Relaxed structures: P213 CoSi(100) on I41md TaP(001)

5 cells of CoSi(100) on 9 of TaP(001), with [02-1] along [010]; the film is strained by +1.7% and +1.7% in the plane and −0.9% along its normal. The learned potential PET-MAD placed the film on the substrate, for up to three pairs of terminations. DFT then relaxed up to 6 Å on each side of the interface, with the rest of the substrate held and the rest of the film rigid, and the same atoms of each slab alone.

The interface (60 Co, 45 P, 60 Si and 45 Ta atoms), relaxed in r2SCAN+rVV10:
210
Lattice="9.9531 0 0 0 9.9531 0 0 0 40.32" pbc="T T F"
P 1.663 1.647 7.287
P 4.98 1.647 7.287
P 8.298 1.647 7.287
P 1.663 4.965 7.287
P 4.98 4.965 7.287
P 8.298 4.965 7.287
P 1.663 8.282 7.287
P 4.98 8.282 7.287
P 8.298 8.282 7.287
Ta 0.007 3.305 8.202
Ta 3.325 3.305 8.202
Ta 6.642 3.305 8.202
Ta 0.007 6.622 8.202
Ta 3.325 6.622 8.202
Ta 6.642 6.622 8.202
Ta 0.007 9.94 8.202
Ta 3.325 9.94 8.202
Ta 6.642 9.94 8.202
P 0.003 1.648 10.141
P 3.32 1.648 10.141
P 6.638 1.648 10.141
P 0.003 4.966 10.141
P 3.32 4.966 10.141
P 6.638 4.966 10.141
P 0.003 8.284 10.141
P 3.32 8.284 10.141
P 6.638 8.284 10.141
Ta 1.66 3.307 11.108
Ta 4.978 3.307 11.108
Ta 8.295 3.307 11.108
Ta 1.66 6.625 11.108
Ta 4.978 6.625 11.108
Ta 8.295 6.625 11.108
Ta 1.66 9.943 11.108
Ta 4.978 9.943 11.108
Ta 8.295 9.943 11.108
P 0 0 12.983
P 3.318 0 12.983
P 6.635 0 12.983
P 0 3.318 12.983
P 3.318 3.318 12.983
P 6.635 3.318 12.983
P 0 6.635 12.983
P 3.318 6.635 12.983
P 6.635 6.635 12.983
Ta 1.659 1.659 13.926
Ta 4.977 1.659 13.926
Ta 8.294 1.659 13.926
Ta 1.659 4.977 13.926
Ta 4.977 4.977 13.926
Ta 8.294 4.977 13.926
Ta 1.659 8.294 13.926
Ta 4.977 8.294 13.926
Ta 8.294 8.294 13.926
P 1.657 3.32 15.81
P 4.975 3.328 15.818
P 8.288 3.321 15.815
P 1.671 6.634 15.821
P 4.983 6.641 15.828
P 8.295 6.642 15.818
P 4.978 9.943 15.817
P 8.283 9.948 15.81
P 1.673 9.95 15.811
Ta 0.005 1.651 16.735
Ta 3.32 1.661 16.748
Ta 6.62 1.661 16.742
Ta 0.004 8.301 16.729
Ta 3.317 4.976 16.772
Ta 6.641 4.986 16.774
Ta 9.952 4.972 16.761
Ta 3.345 8.294 16.778
Ta 6.627 8.296 16.8
P 8.274 1.624 18.607
P 1.66 8.301 18.637
P 4.947 1.612 18.654
P 1.659 1.704 18.651
P 1.621 4.918 18.695
P 8.322 4.991 18.672
P 4.991 5.071 18.688
P 8.31 8.292 18.658
P 5.011 8.324 18.783
Ta 6.613 3.324 19.439
Ta 3.258 6.681 19.482
Ta 0.032 9.924 19.456
Ta 9.838 3.224 19.628
Ta 3.389 3.336 19.589
Ta 3.262 0.013 19.693
Ta 6.677 0.06 19.66
Ta 0.044 6.63 19.664
Ta 6.736 6.679 19.69
Co 5.062 8.168 21.42
Si 5.501 2.415 21.535
Co 7.317 4.417 21.53
Co 9.107 0.473 21.614
Si 1.545 0.616 21.579
Si 7.587 8.543 21.594
Co 3.198 2.275 21.68
Si 9.695 4.697 21.661
Co 1.335 6.384 21.729
Si 3.656 6.375 21.848
Si 0.196 8.357 22.006
Si 4.227 0.243 22.227
Si 8.11 2.394 22.166
Si 2.206 4.28 22.295
Si 6.172 6.246 22.275
Co 8.612 6.617 22.308
Co 6.598 0.559 22.432
Co 0.625 2.602 22.401
Co 2.643 8.482 22.409
Co 4.636 4.389 22.461
Co 0.748 0.078 23.667
Co 4.76 2.041 23.702
Si 6.449 3.887 23.676
Co 8.776 4.112 23.687
Si 4.414 7.896 23.723
Co 6.731 8.056 23.669
Si 8.361 9.854 23.744
Si 2.367 1.889 23.77
Si 0.409 5.935 23.773
Co 2.76 6.051 23.812
Si 5.771 0.161 24.529
Si 9.73 2.162 24.495
Si 3.788 4.108 24.537
Si 7.763 6.146 24.478
Si 1.762 8.131 24.496
Co 7.304 1.947 24.576
Co 1.336 3.926 24.599
Co 5.329 5.9 24.559
Co 9.29 7.915 24.581
Co 3.326 9.894 24.571
Co 9.153 0.367 25.83
Co 3.176 2.336 25.849
Co 7.168 4.35 25.82
Co 5.176 8.318 25.838
Si 1.532 0.527 25.882
Si 5.525 2.53 25.888
Si 9.501 4.522 25.894
Co 1.182 6.341 25.868
Si 3.549 6.516 25.912
Si 7.508 8.493 25.885
Si 4.153 0.285 26.693
Co 6.598 0.504 26.74
Si 8.134 2.275 26.693
Co 0.626 2.494 26.74
Si 2.163 4.266 26.693
Co 4.607 4.485 26.74
Si 6.144 6.256 26.693
Co 8.588 6.476 26.74
Si 0.172 8.247 26.693
Co 2.616 8.466 26.74
Co 0.766 0.082 27.995
Si 2.409 1.907 28.049
Co 4.747 2.072 27.995
Si 6.39 3.897 28.049
Co 8.729 4.063 27.995
Si 0.419 5.888 28.049
Co 2.757 6.053 27.995
Si 4.4 7.878 28.049
Co 6.738 8.044 27.995
Si 8.381 9.869 28.049
Si 5.764 0.17 28.849
Si 9.745 2.161 28.849
Si 3.773 4.151 28.849
Si 7.754 6.142 28.849
Si 1.783 8.133 28.849
Co 7.309 1.938 28.893
Co 1.337 3.929 28.893
Co 5.318 5.919 28.893
Co 9.3 7.91 28.893
Co 3.328 9.9 28.893
Co 9.144 0.372 30.132
Co 3.172 2.362 30.132
Co 7.153 4.353 30.132
Co 1.181 6.344 30.132
Co 5.163 8.334 30.132
Si 1.543 0.545 30.211
Si 5.524 2.535 30.211
Si 9.506 4.526 30.211
Si 3.534 6.517 30.211
Si 7.515 8.507 30.211
Si 4.149 0.287 31.008
Co 6.576 0.493 31
Si 8.13 2.278 31.008
Co 0.604 2.484 31
Si 2.158 4.268 31.008
Co 4.585 4.474 31
Si 6.139 6.259 31.008
Co 8.566 6.465 31
Si 0.167 8.249 31.008
Co 2.594 8.456 31
Co 0.752 0.128 32.275
Co 4.734 2.118 32.275
Co 8.715 4.109 32.275
Co 2.743 6.1 32.275
Co 6.724 8.09 32.275
Si 2.398 1.906 32.5
Si 6.379 3.897 32.5
Si 0.407 5.888 32.5
Si 4.389 7.878 32.5
Si 8.37 9.869 32.5
Si 5.673 0.158 33.117
Co 7.328 1.881 33.052
Si 9.654 2.148 33.117
Co 1.356 3.872 33.052
Si 3.683 4.139 33.117
Co 5.337 5.863 33.052
Si 7.664 6.129 33.117
Co 9.319 7.853 33.052
Si 1.692 8.12 33.117
Co 3.347 9.844 33.052

The strained slab of P213 CoSi(100) alone (60 Co and 60 Si atoms), relaxed in r2SCAN+rVV10:
120
Lattice="9.9531 0 0 0 9.9531 0 0 0 25.6" pbc="T T F"
Co 9.226 0.337 7.103
Si 1.643 0.618 7.062
Co 3.254 2.327 7.103
Si 5.624 2.608 7.062
Co 7.235 4.318 7.103
Si 9.605 4.599 7.062
Co 1.263 6.309 7.103
Si 3.633 6.59 7.062
Co 5.245 8.299 7.103
Si 7.615 8.58 7.062
Si 4.193 0.3 7.658
Si 8.174 2.29 7.658
Si 2.202 4.281 7.658
Si 6.184 6.272 7.658
Si 0.212 8.262 7.658
Co 6.597 0.554 7.858
Co 0.625 2.545 7.858
Co 4.606 4.536 7.858
Co 8.587 6.526 7.858
Co 2.616 8.517 7.858
Co 0.816 0.102 9.139
Co 4.798 2.093 9.139
Co 8.779 4.084 9.139
Co 2.807 6.074 9.139
Co 6.788 8.065 9.139
Si 2.436 1.913 9.16
Si 6.417 3.904 9.16
Si 0.446 5.894 9.16
Si 4.427 7.885 9.16
Si 8.408 9.875 9.16
Si 5.779 0.166 9.948
Si 9.76 2.156 9.948
Si 3.788 4.147 9.948
Si 7.769 6.138 9.948
Si 1.797 8.128 9.948
Co 7.33 1.94 10.001
Co 1.359 3.93 10.001
Co 5.34 5.921 10.001
Co 9.321 7.912 10.001
Co 3.349 9.902 10.001
Co 9.166 0.364 11.274
Si 1.558 0.544 11.322
Co 3.194 2.354 11.274
Si 5.539 2.534 11.322
Co 7.175 4.345 11.274
Si 9.52 4.525 11.322
Co 1.203 6.336 11.274
Si 3.548 6.516 11.322
Co 5.185 8.326 11.274
Si 7.53 8.506 11.322
Si 4.166 0.291 12.123
Si 8.148 2.282 12.123
Si 2.176 4.272 12.123
Si 6.157 6.263 12.123
Si 0.185 8.254 12.123
Co 6.611 0.51 12.171
Co 0.639 2.501 12.171
Co 4.62 4.492 12.171
Co 8.601 6.482 12.171
Co 2.629 8.473 12.171
Co 0.779 0.088 13.425
Co 4.76 2.079 13.425
Co 8.742 4.069 13.425
Co 2.77 6.06 13.425
Co 6.751 8.051 13.425
Si 2.422 1.913 13.479
Si 6.404 3.904 13.479
Si 0.432 5.894 13.479
Si 4.413 7.885 13.479
Si 8.394 9.876 13.479
Si 5.777 0.177 14.28
Co 7.322 1.944 14.323
Si 9.758 2.167 14.28
Co 1.35 3.935 14.323
Si 3.786 4.158 14.28
Co 5.332 5.926 14.323
Si 7.768 6.149 14.28
Co 9.313 7.916 14.323
Si 1.796 8.139 14.28
Co 3.341 9.907 14.323
Co 9.157 0.378 15.562
Si 1.556 0.551 15.641
Co 3.185 2.369 15.562
Si 5.537 2.542 15.641
Co 7.166 4.36 15.562
Si 9.519 4.533 15.641
Co 1.195 6.35 15.562
Si 3.547 6.523 15.641
Co 5.176 8.341 15.562
Si 7.528 8.514 15.641
Si 4.162 0.293 16.439
Co 6.589 0.5 16.431
Si 8.143 2.284 16.439
Co 0.617 2.49 16.431
Si 2.171 4.275 16.439
Co 4.598 4.481 16.431
Si 6.152 6.265 16.439
Co 8.579 6.472 16.431
Si 0.18 8.256 16.439
Co 2.608 8.462 16.431
Co 0.765 0.134 17.705
Co 4.747 2.125 17.705
Co 8.728 4.115 17.705
Co 2.756 6.106 17.705
Co 6.737 8.097 17.705
Si 2.411 1.913 17.93
Si 6.393 3.903 17.93
Si 0.421 5.894 17.93
Si 4.402 7.885 17.93
Si 8.383 9.875 17.93
Si 5.686 0.164 18.548
Co 7.341 1.888 18.483
Si 9.667 2.155 18.548
Co 1.369 3.878 18.483
Si 3.696 4.145 18.548
Co 5.35 5.869 18.483
Si 7.677 6.136 18.548
Co 9.332 7.86 18.483
Si 1.705 8.126 18.548
Co 3.36 9.85 18.483
